Relaxed structures: Cmc21 MoP2(010) on I4/mmm Ca4Sb2O(001)

4 cells of MoP2(010) on 3 of Ca4Sb2O(001), with [100] along [1-10]; the film is strained by +4.8% and −0.5% in the plane and −0.8% along its normal. The learned potential PET-MAD placed the film on the substrate, for up to three pairs of terminations. DFT then relaxed up to 6 Å on each side of the interface, with the rest of the substrate held and the rest of the film rigid, and the same atoms of each slab alone.

The interface (36 Ca, 24 Mo, 9 O, 48 P and 18 Sb atoms), relaxed in r2SCAN+rVV10:
135
Lattice="4.679 4.679 0 -9.358 4.679 0 0 0 53.76" pbc="T T F"
Ca 0 0 7.412
Ca -4.679 4.679 7.412
Ca 0 4.679 7.412
Sb -2.343 2.341 7.648
Sb 2.336 2.341 7.648
Sb -2.343 7.02 7.648
Ca -4.678 2.338 9.938
Ca 0.001 2.338 9.938
Ca -7.02 4.676 9.937
O -4.679 4.677 9.881
Ca -2.341 4.676 9.937
O 0 4.677 9.881
Ca 2.338 4.676 9.937
Ca -4.678 7.017 9.938
O -4.679 9.356 9.881
Sb -2.34 2.34 12.205
Sb 2.34 2.339 12.205
Sb -2.34 7.018 12.205
Ca 0 0 12.627
Ca -4.679 4.679 12.627
Ca 0 4.679 12.627
Ca -2.34 2.34 15.381
Ca 2.34 2.339 15.381
Ca -2.34 7.018 15.381
Sb 0 0 15.803
Sb -4.679 4.679 15.803
Sb 0 4.679 15.803
Ca -4.679 2.34 18.067
O -2.34 2.34 18.067
Ca 0 2.339 18.067
O 2.34 2.339 18.067
Ca -7.019 4.679 18.067
Ca -2.34 4.679 18.067
Ca 2.339 4.679 18.067
Ca -4.679 7.018 18.067
O -2.34 7.018 18.067
Sb 0 0 20.331
Sb -4.679 4.679 20.331
Sb 0 4.679 20.331
Ca -2.34 2.34 20.753
Ca 2.34 2.339 20.753
Ca -2.34 7.018 20.753
Ca 0 0 23.508
Ca -4.679 4.679 23.508
Ca 0 4.679 23.508
Sb -2.34 2.34 23.93
Sb 2.34 2.339 23.93
Sb -2.34 7.018 23.93
O -9.345 4.688 25.91
Ca -4.689 2.354 26.111
O -4.686 4.712 26.113
Ca -2.344 4.704 26.122
O -0.002 4.669 26.083
Ca 2.366 4.673 26.14
Ca 0.018 2.319 26.153
Ca -7.032 4.702 26.167
Ca -4.675 7.065 26.164
Sb -2.405 2.357 28.321
Sb -2.236 6.988 28.417
Sb 2.326 2.429 28.459
Ca 0.02 4.703 28.714
Ca -4.712 4.784 28.801
Ca -9.231 4.658 29.328
P 1.707 5.805 30.889
P -4.307 6.888 30.918
P -0.811 3.309 30.966
P -6.658 4.599 30.955
Mo 1.371 3.629 32.141
Mo -2.147 7.12 32.117
P -4.289 2.319 32.218
Mo -4.513 4.787 32.189
Mo -0.982 1.249 32.261
P -2.015 4.589 32.259
P -7.857 5.812 32.307
P -5.496 8.127 32.289
P -0.207 2.899 33.909
P -6.091 4.023 33.9
P 2.076 5.179 33.911
P -3.734 6.376 33.9
Mo -2.737 3.021 34.108
Mo -0.39 5.373 34.071
Mo -6.246 6.539 34.125
Mo -3.896 8.864 34.105
P 0.907 1.737 35.331
P -4.944 2.897 35.317
P 3.24 4.065 35.33
P -2.598 5.236 35.319
P -2.044 2.324 36.42
P 0.296 4.663 36.42
P -5.553 5.833 36.42
P -3.213 8.173 36.42
Mo 0.185 2.457 37.607
Mo -5.663 3.627 37.607
Mo 2.525 4.796 37.607
Mo -3.324 5.966 37.607
P -3.166 3.477 37.882
P -9.014 4.646 37.882
P -0.826 5.816 37.882
P -6.675 6.986 37.882
P -1.411 1.721 39.396
P 0.928 4.061 39.396
P -4.92 5.231 39.396
P -2.581 7.57 39.396
Mo -1.569 4.208 39.672
Mo -7.418 5.378 39.672
Mo 0.77 6.547 39.672
Mo -5.079 7.717 39.672
P -0.288 0.571 40.857
P 2.052 2.91 40.857
P -3.797 4.08 40.857
P -1.458 6.42 40.857
P -0.864 3.49 41.961
P -6.713 4.66 41.961
P 1.475 5.829 41.961
P -4.373 6.999 41.961
Mo -0.992 1.281 43.153
Mo 1.348 3.621 43.153
Mo -4.501 4.79 43.153
Mo -2.162 7.13 43.153
P -4.343 2.296 43.388
P -2.004 4.635 43.388
P -7.853 5.805 43.388
P -5.513 8.144 43.388
P -0.24 2.867 45.028
P -6.088 4.037 45.028
P 2.1 5.207 45.028
P -3.749 6.376 45.028
Mo -2.759 3.052 45.073
Mo -0.42 5.392 45.073
Mo -6.268 6.562 45.073
Mo -3.929 8.901 45.073
P 0.977 1.651 46.391
P -4.872 2.821 46.391
P 3.316 3.991 46.391
P -2.532 5.16 46.391

The strained slab of Cmc21 MoP2(010) alone (24 Mo and 48 P atoms), relaxed in r2SCAN+rVV10:
72
Lattice="4.679 4.679 0 -9.358 4.679 0 0 0 28.8" pbc="T T F"
P -0.78 3.464 6.652
P -6.629 4.634 6.652
P 1.559 5.804 6.652
P -4.289 6.973 6.652
Mo -0.99 1.333 7.905
Mo 1.35 3.673 7.905
Mo -4.499 4.842 7.905
Mo -2.159 7.182 7.905
P -4.311 2.313 8.051
P -1.972 4.653 8.051
P -7.821 5.823 8.051
P -5.481 8.162 8.051
P -0.216 2.898 9.659
P -6.064 4.068 9.659
P 2.124 5.238 9.659
P -3.725 6.407 9.659
Mo -2.718 3.061 9.865
Mo -0.379 5.4 9.865
Mo -6.227 6.57 9.865
Mo -3.888 8.909 9.865
P 0.916 1.767 11.085
P -4.933 2.936 11.085
P 3.256 4.106 11.085
P -2.593 5.276 11.085
P -2.028 2.361 12.178
P 0.312 4.7 12.178
P -5.537 5.87 12.178
P -3.198 8.209 12.178
Mo 0.201 2.493 13.365
Mo -5.648 3.663 13.365
Mo 2.541 4.833 13.365
Mo -3.308 6.003 13.365
P -3.15 3.513 13.64
P -8.999 4.683 13.64
P -0.81 5.853 13.64
P -6.659 7.022 13.64
P -1.395 1.758 15.155
P 0.944 4.097 15.155
P -4.905 5.267 15.155
P -2.565 7.607 15.155
Mo -1.554 4.244 15.43
Mo -7.402 5.414 15.43
Mo 0.786 6.584 15.43
Mo -5.063 7.754 15.43
P -0.272 0.608 16.616
P 2.067 2.947 16.616
P -3.781 4.117 16.616
P -1.442 6.456 16.616
P -0.848 3.526 17.719
P -6.697 4.696 17.719
P 1.491 5.866 17.719
P -4.357 7.036 17.719
Mo -0.976 1.318 18.911
Mo 1.363 3.657 18.911
Mo -4.485 4.827 18.911
Mo -2.146 7.166 18.911
P -4.328 2.332 19.146
P -1.988 4.672 19.146
P -7.837 5.841 19.146
P -5.497 8.181 19.146
P -0.224 2.904 20.786
Mo -2.744 3.089 20.831
P -6.073 4.074 20.786
P 2.115 5.243 20.786
Mo -0.404 5.428 20.831
P -3.733 6.413 20.786
Mo -6.253 6.598 20.831
Mo -3.913 8.938 20.831
P 0.992 1.688 22.15
P -4.856 2.858 22.15
P 3.332 4.027 22.15
P -2.517 5.197 22.15
